Relaxed structures from a DFT study of cyclo[C(C)CHCHCHCH] adsorbed on Ru(0001)

They can include metastable forms and reference structures, such as a clean host or a free molecule. Learned potentials proposed many of the starting structures, and made any amorphous part.

A slab (C6H4Ru64), relaxed in rev-vdW-DF2 with the first 32 atoms held:
74
Lattice="10.8425 0 0 -5.4212 9.3898 0 0 0 22.5" pbc="T T F"
Ru 0 1.565 6
Ru 2.711 1.565 6
Ru 5.421 1.565 6
Ru 8.132 1.565 6
Ru -1.355 3.912 6
Ru 1.355 3.912 6
Ru 4.066 3.912 6
Ru 6.777 3.912 6
Ru -2.711 6.26 6
Ru 0 6.26 6
Ru 2.711 6.26 6
Ru 5.421 6.26 6
Ru -4.066 8.607 6
Ru -1.355 8.607 6
Ru 1.355 8.607 6
Ru 4.066 8.607 6
Ru 1.355 0.783 8.138
Ru 4.066 0.783 8.138
Ru 6.777 0.783 8.138
Ru 9.487 0.783 8.138
Ru 0 3.13 8.138
Ru 2.711 3.13 8.138
Ru 5.421 3.13 8.138
Ru 8.132 3.13 8.138
Ru -1.355 5.477 8.138
Ru 1.355 5.477 8.138
Ru 4.066 5.477 8.138
Ru 6.777 5.477 8.138
Ru -2.711 7.825 8.138
Ru 0 7.825 8.138
Ru 2.711 7.825 8.138
Ru 5.421 7.825 8.138
Ru 5.423 1.542 10.235
Ru 0.009 1.565 10.268
Ru 2.734 1.551 10.281
Ru 8.136 1.567 10.283
Ru -1.341 3.915 10.255
Ru 1.353 3.909 10.273
Ru 4.058 3.913 10.255
Ru 6.791 3.918 10.255
Ru 0.008 6.245 10.282
Ru -2.704 6.26 10.269
Ru 2.716 6.254 10.273
Ru 5.435 6.254 10.276
Ru -4.056 8.604 10.267
Ru -1.356 8.615 10.286
Ru 1.347 8.602 10.269
Ru 4.072 8.605 10.276
Ru 1.379 0.778 12.342
Ru 9.495 0.76 12.329
Ru 0.017 3.114 12.324
Ru 2.66 3.141 12.322
Ru 5.412 3.195 12.342
Ru -1.324 5.484 12.325
Ru 1.359 5.469 12.334
Ru 4.028 5.485 12.317
Ru -0.005 7.774 12.332
Ru 2.706 7.83 12.328
Ru 5.423 7.846 12.326
Ru -2.698 7.856 12.342
Ru 6.851 0.71 12.375
Ru 8.15 3.136 12.393
Ru 6.765 5.489 12.395
Ru 4.023 0.764 12.456
C 5.484 1.538 13.623
C 6.06 2.641 14.367
C 7.537 2.835 14.493
C 5.442 3.955 14.468
C 7.768 4.245 14.591
C 6.509 4.966 14.551
H 4.417 4.129 14.8
H 8.187 2.078 14.932
H -2.145 4.691 14.948
H 6.379 5.911 15.081

A slab (C6H4Ru64), relaxed in rev-vdW-DF2 with the first 32 atoms held:
74
Lattice="10.8425 0 0 -5.4212 9.3898 0 0 0 22.5" pbc="T T F"
Ru 0 1.565 6
Ru 2.711 1.565 6
Ru 5.421 1.565 6
Ru 8.132 1.565 6
Ru -1.355 3.912 6
Ru 1.355 3.912 6
Ru 4.066 3.912 6
Ru 6.777 3.912 6
Ru -2.711 6.26 6
Ru 0 6.26 6
Ru 2.711 6.26 6
Ru 5.421 6.26 6
Ru -4.066 8.607 6
Ru -1.355 8.607 6
Ru 1.355 8.607 6
Ru 4.066 8.607 6
Ru 1.355 0.783 8.138
Ru 4.066 0.783 8.138
Ru 6.777 0.783 8.138
Ru 9.487 0.783 8.138
Ru 0 3.13 8.138
Ru 2.711 3.13 8.138
Ru 5.421 3.13 8.138
Ru 8.132 3.13 8.138
Ru -1.355 5.477 8.138
Ru 1.355 5.477 8.138
Ru 4.066 5.477 8.138
Ru 6.777 5.477 8.138
Ru -2.711 7.825 8.138
Ru 0 7.825 8.138
Ru 2.711 7.825 8.138
Ru 5.421 7.825 8.138
Ru 1.362 3.875 10.223
Ru -0.029 6.267 10.235
Ru 2.749 6.268 10.234
Ru 0.005 1.573 10.278
Ru 2.713 1.574 10.281
Ru 5.426 1.559 10.274
Ru 8.14 1.558 10.274
Ru -1.342 3.898 10.292
Ru 4.065 3.902 10.293
Ru 6.785 3.907 10.271
Ru -2.711 6.26 10.271
Ru 5.434 6.258 10.27
Ru -4.058 8.589 10.282
Ru -1.348 8.603 10.271
Ru 1.361 8.607 10.277
Ru 4.071 8.607 10.271
Ru 1.358 5.499 12.217
Ru 1.358 0.735 12.33
Ru 4.053 0.803 12.334
Ru 6.782 0.815 12.331
Ru 9.502 0.802 12.339
Ru 5.41 3.119 12.342
Ru 8.146 3.117 12.342
Ru -1.405 5.478 12.348
Ru 4.127 5.485 12.346
Ru 6.779 5.476 12.328
Ru -2.728 7.831 12.333
Ru 5.446 7.827 12.331
Ru -0.056 3.093 12.439
Ru 2.772 3.095 12.438
Ru 0.009 7.805 12.387
Ru 2.709 7.807 12.386
C 1.358 3.947 13.612
C 1.356 5.251 14.295
C 0.185 6.134 14.374
C 2.523 6.136 14.385
H -0.824 5.767 14.624
H 3.533 5.771 14.631
C 0.616 7.499 14.556
C 2.089 7.499 14.56
H 0.024 8.247 15.085
H 2.679 8.251 15.085

A slab (C6H4Ru64), relaxed in rev-vdW-DF2 with the first 32 atoms held:
74
Lattice="10.8425 0 0 -5.4212 9.3898 0 0 0 22.5" pbc="T T F"
Ru 0 1.565 6
Ru 2.711 1.565 6
Ru 5.421 1.565 6
Ru 8.132 1.565 6
Ru -1.355 3.912 6
Ru 1.355 3.912 6
Ru 4.066 3.912 6
Ru 6.777 3.912 6
Ru -2.711 6.26 6
Ru 0 6.26 6
Ru 2.711 6.26 6
Ru 5.421 6.26 6
Ru -4.066 8.607 6
Ru -1.355 8.607 6
Ru 1.355 8.607 6
Ru 4.066 8.607 6
Ru 1.355 0.783 8.138
Ru 4.066 0.783 8.138
Ru 6.777 0.783 8.138
Ru 9.487 0.783 8.138
Ru 0 3.13 8.138
Ru 2.711 3.13 8.138
Ru 5.421 3.13 8.138
Ru 8.132 3.13 8.138
Ru -1.355 5.477 8.138
Ru 1.355 5.477 8.138
Ru 4.066 5.477 8.138
Ru 6.777 5.477 8.138
Ru -2.711 7.825 8.138
Ru 0 7.825 8.138
Ru 2.711 7.825 8.138
Ru 5.421 7.825 8.138
Ru 5.428 6.222 10.223
Ru -4.028 8.615 10.233
Ru 4.037 8.614 10.235
Ru 5.428 1.546 10.282
Ru 0.006 1.565 10.277
Ru 2.715 1.564 10.271
Ru 8.138 1.56 10.271
Ru -1.351 3.906 10.274
Ru 1.363 3.906 10.273
Ru 4.071 3.92 10.277
Ru 6.779 3.921 10.281
Ru -2.712 6.249 10.293
Ru 2.723 6.245 10.292
Ru 0.008 6.254 10.271
Ru -1.343 8.605 10.27
Ru 1.354 8.608 10.271
Ru 5.424 7.845 12.217
Ru 4.089 0.785 12.331
Ru 6.758 0.788 12.333
Ru 2.724 3.149 12.339
Ru 5.423 3.082 12.33
Ru 0.005 3.162 12.33
Ru 8.119 3.15 12.335
Ru -1.367 5.467 12.342
Ru 1.369 5.464 12.342
Ru -2.65 7.832 12.346
Ru 0.001 7.823 12.328
Ru 2.66 7.825 12.349
Ru 1.352 0.764 12.387
Ru 9.495 0.761 12.387
Ru 4.009 5.439 12.438
Ru 6.838 5.442 12.438
C 5.422 6.292 13.612
C 5.414 7.596 14.295
C -4.263 8.485 14.381
C 4.24 8.475 14.377
C 0.719 0.456 14.559
C 10.089 0.451 14.557
H -3.253 8.123 14.63
H 3.231 8.105 14.624
H 1.306 1.209 15.086
H 9.494 1.198 15.085
